Relaxed structures: Fm-3m PaAs(100) on R-3m RbPrSe2(10-14)

5 cells of PaAs(100) on 2 of RbPrSe2(10-14), with [031] along [1-210]; the film is strained by +3.1% and −4.0% in the plane and +0.3% along its normal. The learned potential PET-MAD placed the film on the substrate, for up to three pairs of terminations. DFT then relaxed up to 6 Å on each side of the interface, with the rest of the substrate held and the rest of the film rigid, and the same atoms of each slab alone.

The interface (20 As, 20 Pa, 12 Pr, 12 Rb and 24 Se atoms), relaxed in r2SCAN+rVV10:
88
Lattice="8.7556 0 0 0 9.3979 0 0 0 43.2" pbc="T T F"
Se 0.003 1.775 7.507
Se 4.381 1.775 7.507
Rb 2.195 8.479 7.571
Rb 6.572 8.479 7.571
Pr 2.188 3.685 7.889
Pr 6.566 3.685 7.889
Se 0 5.785 7.898
Se 4.378 5.785 7.898
Se 2.189 3.831 10.799
Se 6.567 3.831 10.799
Rb 0.001 1.173 10.901
Rb 4.379 1.173 10.901
Pr 4.376 5.929 10.892
Pr 8.754 5.929 10.892
Se 2.185 7.962 11.087
Se 6.563 7.962 11.087
Se 0 5.931 13.946
Se 4.378 5.931 13.946
Rb 2.189 3.28 14.138
Rb 6.567 3.28 14.138
Pr 2.189 7.979 14.138
Pr 6.567 7.979 14.138
Se 0 0.629 14.331
Se 4.378 0.629 14.331
Se 2.189 7.97 17.142
Se 6.567 7.97 17.142
Pr 0 0.62 17.334
Pr 4.378 0.62 17.334
Rb 0 5.319 17.334
Rb 4.378 5.319 17.334
Se 2.189 2.668 17.527
Se 6.567 2.668 17.527
Se 4.385 0.64 20.324
Se 8.744 0.627 20.354
Pr 2.185 2.692 20.524
Pr 6.568 2.68 20.538
Rb 6.545 7.383 20.513
Rb 2.193 7.373 20.567
Se 4.391 4.721 20.675
Se 8.733 4.747 20.737
Se 2.209 2.648 23.463
Rb 4.275 0.034 23.595
Rb 8.702 0.092 23.688
Se 6.612 2.74 23.673
Pr 4.352 4.68 23.659
Pr 8.671 4.819 23.707
Se 6.334 6.884 23.878
Se 2.144 6.598 23.974
As 6.365 0.639 26.693
As 1.101 2.648 26.737
As 4.632 4.493 26.709
As 8.177 6.276 26.772
Pa 5.588 7.26 26.832
As 2.952 8.355 26.788
Pa 2.067 5.57 26.932
Pa 3.731 1.73 27.039
Pa 7.192 3.391 26.958
Pa 0.28 9.185 27.182
Pa 6.418 0.732 29.701
Pa 1.155 2.606 29.716
Pa 4.659 4.488 29.69
Pa 8.164 6.37 29.721
Pa 2.913 8.239 29.734
As 3.787 1.661 29.836
As 7.292 3.563 29.8
As 2.03 5.416 29.798
As 5.537 7.306 29.752
As 0.286 9.184 29.912
As 6.412 0.727 32.583
As 1.159 2.607 32.583
As 4.661 4.487 32.583
As 8.163 6.366 32.583
As 2.91 8.246 32.583
Pa 3.788 1.666 32.688
Pa 7.29 3.546 32.688
Pa 2.037 5.425 32.688
Pa 5.539 7.305 32.688
Pa 0.286 9.184 32.688
Pa 6.418 0.704 35.324
Pa 1.164 2.583 35.324
Pa 4.666 4.463 35.324
Pa 8.169 6.343 35.324
Pa 2.915 8.222 35.324
As 3.788 1.636 35.708
As 7.291 3.516 35.708
As 2.037 5.395 35.708
As 5.539 7.275 35.708
As 0.286 9.154 35.708

The strained slab of Fm-3m PaAs(100) alone (20 As and 20 Pa atoms), relaxed in r2SCAN+rVV10:
40
Lattice="8.7556 0 0 0 9.3979 0 0 0 22.4" pbc="T T F"
As 6.418 0.734 6.655
As 1.164 2.613 6.656
As 4.667 4.493 6.655
As 8.169 6.372 6.655
As 2.916 8.252 6.655
Pa 3.791 1.671 7.062
Pa 7.293 3.551 7.062
Pa 2.04 5.431 7.061
Pa 5.542 7.31 7.062
Pa 0.289 9.19 7.061
Pa 6.415 0.744 9.694
Pa 1.162 2.624 9.694
Pa 4.664 4.503 9.694
Pa 8.167 6.383 9.694
Pa 2.913 8.263 9.694
As 3.789 1.685 9.851
As 7.291 3.565 9.851
As 2.038 5.444 9.851
As 5.54 7.324 9.851
As 0.287 9.204 9.851
As 6.413 0.75 12.582
As 1.159 2.629 12.582
As 4.662 4.509 12.582
As 8.164 6.388 12.582
As 2.91 8.268 12.582
Pa 3.789 1.688 12.688
Pa 7.291 3.568 12.688
Pa 2.038 5.447 12.688
Pa 5.54 7.327 12.688
Pa 0.287 9.207 12.688
Pa 6.418 0.726 15.324
Pa 1.165 2.606 15.324
Pa 4.667 4.485 15.324
Pa 8.169 6.365 15.324
Pa 2.916 8.244 15.324
As 3.789 1.658 15.707
As 7.291 3.538 15.707
As 2.038 5.418 15.707
As 5.54 7.297 15.707
As 0.287 9.177 15.707
